Relaxed structures from a DFT study of a free-standing (111) film of 5 cation layers cut from polar orthorhombic (Pca21) HfO2; polar axis c, with 3 NH3 taken up on each face per 45 Å² cell

They can include metastable forms, forms that only their symmetry keeps from distorting, and reference structures, such as a clean host or a free molecule. Many lattices were held, and may come from another functional. Learned potentials proposed many of the starting structures, and made any amorphous part.

A film (18 H, 20 Hf, 6 N and 40 O atoms), relaxed in r2SCAN+rVV10:
84
Lattice="7.1084 0 0 3.5377 6.319 0 0 0 33.1" pbc="T T F"
H 5.573 1.56 7.016
N 5.572 2.094 7.878
H 3.241 5.313 8.158
H 4.095 3.883 8.27
H 4.738 1.82 8.403
H 6.364 1.767 8.433
H 2.48 3.882 8.487
H 6.215 4.03 8.48
N 3.32 4.426 8.645
H 7.297 5.309 8.568
N 6.514 4.845 9.017
H 5.743 5.534 9.122
O 1.033 0.152 10.023
O 3.557 2.224 10.203
O 8.695 5.878 10.22
O 6.916 2.502 10.785
Hf 3.45 5.004 10.938
Hf 1.823 1.623 11.118
Hf 5.154 1.404 11.191
Hf 7.208 4.578 11.233
O 9.039 3.714 11.721
O 5.156 4.326 11.798
O 3.328 0.234 11.862
O 6.518 0.135 12.277
O 1.575 1.498 13.139
O 4.639 2.023 13.059
O 7.199 4.509 13.369
Hf 3.458 0.464 13.97
Hf 5.352 3.69 14.017
O 3.382 4.45 14.027
Hf 7.14 0.263 14.242
Hf 8.796 3.364 14.152
O 6.894 2.278 14.734
O 5.418 5.722 14.764
O 5.168 0.054 14.894
O 2.893 2.023 15.214
O 8.206 4.011 16.002
O 5.11 3.461 16.057
O 7.197 0.231 16.383
Hf 6.987 2.459 16.899
O 3.368 0.105 17.016
Hf 8.892 5.676 17.015
Hf 5.208 5.329 17.107
Hf 3.562 2.24 17.18
O 5.404 1.402 17.724
O 3.329 4.26 17.676
O 1.584 2.064 17.847
O 6.431 4.007 18.168
O 8.666 5.436 19.042
O 4.608 5.982 18.96
O 3.62 2.24 19.319
Hf 1.781 1.331 19.932
Hf 3.407 4.444 19.858
O 6.892 2.095 19.982
Hf 5.183 1.018 20.099
Hf 7.104 4.228 20.152
O 6.854 6.246 20.586
O 8.943 3.369 20.705
O 5.121 4.049 20.824
O 9.93 5.981 21.158
O 1.516 1.055 21.925
O 4.503 1.705 21.906
O 7.193 4.277 22.309
Hf 3.37 0.116 22.83
Hf 8.695 2.867 22.948
Hf 5.302 3.392 22.874
O 3.245 4.063 23.042
Hf 10.52 6.227 23.139
O 6.79 2.009 23.42
O 5.298 5.351 23.581
O 8.616 6.152 23.843
O 2.639 1.546 24.131
H 3.835 2.265 24.846
H 8.427 4.817 24.862
N 4.748 2.784 25.059
N 8.281 3.8 25.06
H 1.319 0.789 25.241
H 5.4 2.098 25.418
H 7.344 3.647 25.414
N 0.466 0.247 25.472
H 8.951 3.447 25.731
H 4.584 3.513 25.742
H 4.31 5.736 25.964
H 6.97 0.782 26.084

A film (18 H, 20 Hf, 6 N and 40 O atoms), relaxed in r2SCAN+rVV10:
84
Lattice="7.1084 0 0 3.5377 6.319 0 0 0 33.1" pbc="T T F"
H 5.526 1.599 6.992
N 5.543 2.132 7.855
H 3.239 5.346 8.147
H 4.099 3.92 8.24
H 6.341 1.798 8.397
H 4.715 1.866 8.394
H 2.484 3.91 8.462
H 6.217 4.053 8.462
H 7.304 5.328 8.549
N 3.323 4.455 8.625
N 6.523 4.865 9
H 5.752 5.555 9.108
O 1.042 0.168 10.007
O 3.564 2.244 10.188
O 8.703 5.898 10.205
O 6.923 2.52 10.768
Hf 3.458 5.021 10.92
Hf 1.829 1.641 11.103
Hf 5.161 1.423 11.176
Hf 7.215 4.597 11.217
O 9.045 3.733 11.703
O 3.335 0.251 11.848
O 5.163 4.342 11.78
O 6.529 0.153 12.26
O 4.648 2.039 13.046
O 1.583 1.517 13.125
O 7.206 4.525 13.354
Hf 3.466 0.481 13.957
Hf 5.359 3.707 14.002
O 3.39 4.467 14.009
Hf 8.804 3.383 14.139
Hf 7.146 0.279 14.224
O 6.903 2.294 14.719
O 5.424 5.74 14.747
O 5.177 0.07 14.878
O 2.901 2.04 15.201
O 5.118 3.48 16.041
O 8.219 4.027 15.99
O 7.204 0.244 16.371
Hf 6.997 2.47 16.879
O 3.375 0.119 16.997
Hf 8.899 5.694 17.01
Hf 5.215 5.345 17.092
Hf 3.566 2.255 17.168
O 5.409 1.425 17.707
O 3.341 4.274 17.671
O 1.59 2.078 17.837
O 6.444 4.018 18.149
O 8.674 5.467 19.032
O 4.635 5.992 18.952
O 3.619 2.238 19.314
Hf 1.789 1.346 19.929
Hf 3.422 4.457 19.852
O 6.91 2.094 19.967
Hf 5.193 1.039 20.1
Hf 7.081 4.224 20.127
O 6.866 6.24 20.586
O 8.935 3.403 20.688
O 5.123 4.038 20.809
O 9.965 5.999 21.145
O 1.594 1.123 21.942
O 4.526 1.698 21.914
O 7.182 4.267 22.31
Hf 3.391 0.073 22.77
Hf 8.669 2.926 22.919
Hf 5.282 3.373 22.971
O 3.239 4.043 23.047
Hf 10.503 6.235 23.135
O 6.813 1.975 23.398
O 5.285 5.404 23.503
O 8.602 6.113 23.815
O 2.706 1.553 24.179
H 3.492 2.016 24.603
H 8.367 4.771 24.917
N 4.915 2.925 25.061
N 8.206 3.756 25.056
H 7.236 3.592 25.33
H 1.229 0.726 25.367
N 0.406 0.125 25.47
H 5.396 2.163 25.522
H 8.825 3.382 25.765
H 4.409 3.461 25.756
H 4.281 5.568 25.852
H 6.849 0.545 26.108

A film (18 H, 20 Hf, 6 N and 40 O atoms), relaxed in r2SCAN+rVV10:
84
Lattice="7.1084 0 0 3.5377 6.319 0 0 0 33.2" pbc="T T F"
H 6.128 1.516 7.021
N 6.01 1.917 7.946
H 4.028 4.691 8.119
H 5.109 1.587 8.289
H 9.523 4.718 8.435
H 6.709 1.478 8.55
H 6.21 3.927 8.632
H 7.227 5.258 8.61
H 3.318 3.34 8.813
N 3.309 4.364 8.751
N 6.477 4.793 9.11
H 5.698 5.471 9.207
O 1.017 0.187 10.094
O 3.543 2.182 10.253
O 8.674 5.901 10.304
O 6.906 2.517 10.91
Hf 3.442 5.054 11.019
Hf 1.811 1.64 11.208
Hf 5.138 1.428 11.273
Hf 7.203 4.594 11.317
O 9.046 3.73 11.778
O 5.137 4.345 11.873
O 3.311 0.246 11.958
O 6.502 0.161 12.366
O 4.616 2.045 13.143
O 1.563 1.519 13.232
O 7.192 4.516 13.452
Hf 3.446 0.482 14.059
Hf 5.339 3.705 14.103
O 3.368 4.468 14.114
Hf 8.785 3.381 14.248
Hf 7.129 0.28 14.331
O 6.879 2.293 14.826
O 5.407 5.736 14.848
O 5.156 0.069 14.982
O 2.881 2.038 15.308
O 5.098 3.478 16.147
O 8.194 4.025 16.095
O 7.185 0.244 16.472
Hf 6.973 2.473 16.99
O 3.355 0.118 17.108
Hf 8.88 5.692 17.107
Hf 5.195 5.342 17.2
Hf 3.548 2.254 17.274
O 5.391 1.416 17.816
O 3.316 4.274 17.769
O 1.57 2.076 17.94
O 6.417 4.019 18.262
O 8.653 5.449 19.136
O 4.595 5.994 19.054
O 3.606 2.251 19.414
Hf 1.767 1.343 20.028
Hf 3.393 4.456 19.952
O 6.878 2.106 20.078
Hf 5.169 1.029 20.196
Hf 7.089 4.239 20.247
O 6.84 6.257 20.682
O 8.929 3.381 20.8
O 5.106 4.06 20.919
O 9.916 5.992 21.254
O 1.502 1.066 22.02
O 4.489 1.715 22.003
O 7.178 4.287 22.405
Hf 3.356 0.126 22.927
Hf 8.68 2.877 23.045
Hf 5.287 3.402 22.97
O 3.23 4.073 23.14
Hf 10.505 6.237 23.236
O 6.776 2.019 23.517
O 5.283 5.361 23.677
O 8.601 6.162 23.94
O 2.624 1.555 24.228
H 3.819 2.276 24.942
H 8.411 4.826 24.959
N 4.732 2.794 25.155
N 8.265 3.81 25.157
H 1.302 0.798 25.339
H 5.385 2.108 25.514
H 7.327 3.656 25.509
N 0.449 0.256 25.569
H 4.569 3.524 25.837
H 8.934 3.456 25.829
H 4.292 5.745 26.061
H 6.951 0.791 26.179

A film (18 H, 20 Hf, 6 N and 40 O atoms), relaxed in r2SCAN+rVV10:
84
Lattice="7.1084 0 0 3.5377 6.319 0 0 0 32" pbc="T T F"
H 7.999 2.143 7.004
H 2.535 2.104 7.063
H 4.985 1.421 7.285
H 6.942 4.906 7.333
N 1.698 2.328 7.587
H 8.853 3.339 7.816
H 5.823 3.78 7.789
H 6.493 1.01 7.889
N 5.488 0.982 8.045
N 6.277 4.648 8.052
H 8.821 6.269 8.137
H 5.537 5.372 8.196
O 8.895 4.86 8.874
O 4.484 6.243 9.182
O 3.574 2.691 9.331
O 7.052 2.477 9.774
Hf 1.845 1.595 9.92
Hf 3.395 4.805 10.148
Hf 5.173 1.825 10.234
Hf 7.316 4.519 10.182
O 3.516 0.291 10.481
O 5.283 4.045 10.746
O 8.975 3.556 10.987
O 6.188 0.124 11.18
O 1.559 1.263 11.971
O 4.505 2.08 12.127
O 7.196 4.64 12.321
Hf 3.46 0.416 12.807
O 3.399 4.489 12.812
Hf 5.384 3.74 12.992
Hf 7.084 0.247 13.132
Hf 8.795 3.259 13.054
O 6.911 2.301 13.562
O 5.404 5.722 13.744
O 5.128 0.121 13.864
O 2.815 1.975 14.136
O 8.184 4.023 14.89
O 5.085 3.426 14.98
O 7.172 0.246 15.269
Hf 6.979 2.461 15.809
Hf 8.865 5.68 15.926
O 3.343 0.111 16.001
Hf 5.183 5.335 16.023
Hf 3.544 2.225 16.096
O 3.311 4.263 16.573
O 5.4 1.404 16.654
O 1.557 2.082 16.77
O 6.411 4.001 17.072
O 4.572 5.995 17.865
O 8.649 5.428 17.958
O 3.601 2.247 18.227
Hf 1.763 1.334 18.849
Hf 3.386 4.445 18.765
O 6.873 2.101 18.909
Hf 5.167 1.018 19.006
Hf 7.088 4.229 19.064
O 6.834 6.25 19.492
O 8.928 3.369 19.62
O 5.101 4.06 19.731
O 9.91 5.983 20.07
O 1.498 1.057 20.839
O 4.481 1.71 20.812
O 7.176 4.282 21.217
Hf 3.353 0.121 21.741
Hf 5.283 3.395 21.781
Hf 8.677 2.871 21.86
O 3.227 4.068 21.955
Hf 10.502 6.23 22.05
O 6.771 2.013 22.327
O 5.281 5.354 22.489
O 8.598 6.157 22.755
O 2.622 1.55 23.042
H 3.819 2.271 23.757
H 8.405 4.821 23.773
N 4.733 2.787 23.968
N 8.258 3.805 23.971
H 1.302 0.793 24.151
H 5.385 2.099 24.323
H 7.32 3.652 24.321
N 0.449 0.25 24.382
H 8.926 3.452 24.645
H 4.573 3.515 24.653
H 4.294 5.737 24.87
H 6.954 0.783 24.996

A film (18 H, 20 Hf, 6 N and 40 O atoms), relaxed in r2SCAN+rVV10:
84
Lattice="7.1084 0 0 3.5377 6.319 0 0 0 32" pbc="T T F"
H 2.559 2.111 7.046
H 8.022 2.152 6.988
H 5.025 1.441 7.266
H 6.965 4.919 7.319
N 1.723 2.339 7.569
H 8.879 3.349 7.797
H 5.845 3.794 7.772
H 6.524 1.015 7.886
N 5.517 0.995 8.03
N 6.299 4.662 8.036
H 8.842 6.284 8.117
H 5.56 5.386 8.181
O 8.917 4.873 8.858
O 4.507 6.257 9.165
O 3.597 2.703 9.313
O 7.075 2.49 9.758
Hf 1.868 1.608 9.905
Hf 3.418 4.818 10.13
Hf 5.196 1.838 10.218
Hf 7.339 4.532 10.166
O 3.539 0.304 10.466
O 5.305 4.058 10.729
O 8.998 3.57 10.97
O 6.213 0.137 11.163
O 1.583 1.277 11.955
O 4.528 2.093 12.111
O 7.219 4.651 12.305
Hf 3.483 0.428 12.793
O 3.422 4.501 12.795
Hf 8.819 3.273 13.039
Hf 5.406 3.753 12.976
Hf 7.105 0.259 13.115
O 6.935 2.312 13.548
O 5.425 5.735 13.728
O 5.152 0.133 13.848
O 2.838 1.988 14.121
O 8.211 4.034 14.876
O 5.107 3.44 14.963
O 7.193 0.256 15.257
Hf 7.003 2.467 15.787
Hf 8.885 5.692 15.918
O 3.364 0.121 15.981
Hf 5.204 5.346 16.006
Hf 3.562 2.235 16.081
O 5.42 1.422 16.635
O 3.337 4.272 16.565
O 1.578 2.092 16.757
O 6.438 4.008 17.052
O 8.671 5.454 17.945
O 4.612 6.002 17.854
O 3.614 2.242 18.218
Hf 1.785 1.345 18.843
Hf 3.415 4.455 18.757
O 6.905 2.097 18.891
Hf 5.191 1.035 19.002
Hf 7.08 4.222 19.037
O 6.859 6.242 19.486
O 8.935 3.399 19.601
O 5.118 4.047 19.713
O 9.958 5.997 20.052
O 4.518 1.701 20.815
O 1.588 1.12 20.852
O 7.179 4.27 21.215
Hf 3.388 0.075 21.675
Hf 8.665 2.927 21.828
Hf 5.276 3.374 21.875
O 3.235 4.046 21.958
Hf 10.5 6.236 22.041
O 6.808 1.978 22.303
O 5.283 5.405 22.409
O 8.598 6.117 22.72
O 2.702 1.555 23.086
H 3.489 2.017 23.509
H 8.361 4.775 23.82
N 4.91 2.926 23.965
N 8.198 3.76 23.962
H 7.228 3.598 24.234
H 1.224 0.728 24.275
N 0.401 0.126 24.375
H 5.392 2.166 24.429
H 8.816 3.388 24.673
H 4.404 3.464 24.658
H 4.276 5.569 24.758
H 6.842 0.545 25.012

A film (18 H, 20 Hf, 6 N and 40 O atoms), relaxed in r2SCAN+rVV10:
84
Lattice="7.1084 0 0 3.5377 6.319 0 0 0 32" pbc="T T F"
H 2.529 2.116 7.043
H 7.992 2.157 6.99
H 5.006 1.449 7.262
H 6.936 4.931 7.317
N 1.694 2.344 7.569
H 8.85 3.354 7.796
H 5.817 3.803 7.769
H 6.498 1.014 7.891
N 5.49 1 8.028
N 6.27 4.671 8.035
H 8.81 6.291 8.113
H 5.53 5.394 8.181
O 8.889 4.879 8.857
O 4.477 6.263 9.166
O 3.568 2.711 9.313
O 7.046 2.497 9.753
Hf 1.839 1.615 9.903
Hf 3.388 4.824 10.131
Hf 5.168 1.845 10.216
Hf 7.31 4.539 10.163
O 3.51 0.311 10.462
O 5.277 4.064 10.727
O 8.968 3.576 10.97
O 6.182 0.144 11.162
O 1.553 1.283 11.953
O 4.499 2.1 12.108
O 7.189 4.659 12.303
Hf 3.454 0.436 12.789
O 3.392 4.508 12.79
Hf 8.789 3.279 13.037
Hf 5.377 3.76 12.974
Hf 7.075 0.266 13.113
O 6.905 2.32 13.545
O 5.395 5.742 13.726
O 5.122 0.14 13.846
O 2.809 1.995 14.119
O 8.181 4.042 14.874
O 5.077 3.448 14.961
O 7.164 0.264 15.255
Hf 6.973 2.474 15.785
Hf 8.855 5.699 15.916
O 3.334 0.129 15.979
Hf 5.175 5.354 16.003
Hf 3.532 2.243 16.079
O 5.39 1.43 16.633
O 3.307 4.28 16.563
O 1.548 2.1 16.756
O 6.408 4.015 17.05
O 8.641 5.462 17.943
O 4.583 6.01 17.852
O 3.584 2.249 18.216
Hf 1.755 1.352 18.841
Hf 3.384 4.462 18.754
O 6.875 2.104 18.89
Hf 5.161 1.042 19.001
Hf 7.05 4.229 19.035
O 6.829 6.249 19.486
O 8.905 3.406 19.599
O 5.087 4.053 19.711
O 9.928 6.004 20.051
O 4.488 1.708 20.814
O 1.558 1.127 20.851
O 7.148 4.275 21.214
Hf 3.357 0.08 21.674
Hf 8.633 2.932 21.827
Hf 5.246 3.38 21.874
O 3.204 4.051 21.958
Hf 10.469 6.241 22.04
O 6.777 1.983 22.302
O 5.252 5.41 22.409
O 8.567 6.122 22.719
O 2.67 1.56 23.086
H 3.458 2.023 23.509
H 8.329 4.78 23.821
N 4.879 2.931 23.964
N 8.166 3.765 23.962
H 7.195 3.604 24.234
H 1.193 0.734 24.274
N 0.369 0.133 24.376
H 5.361 2.172 24.429
H 8.783 3.393 24.673
H 4.373 3.471 24.657
H 4.242 5.578 24.763
H 6.81 0.556 25.01
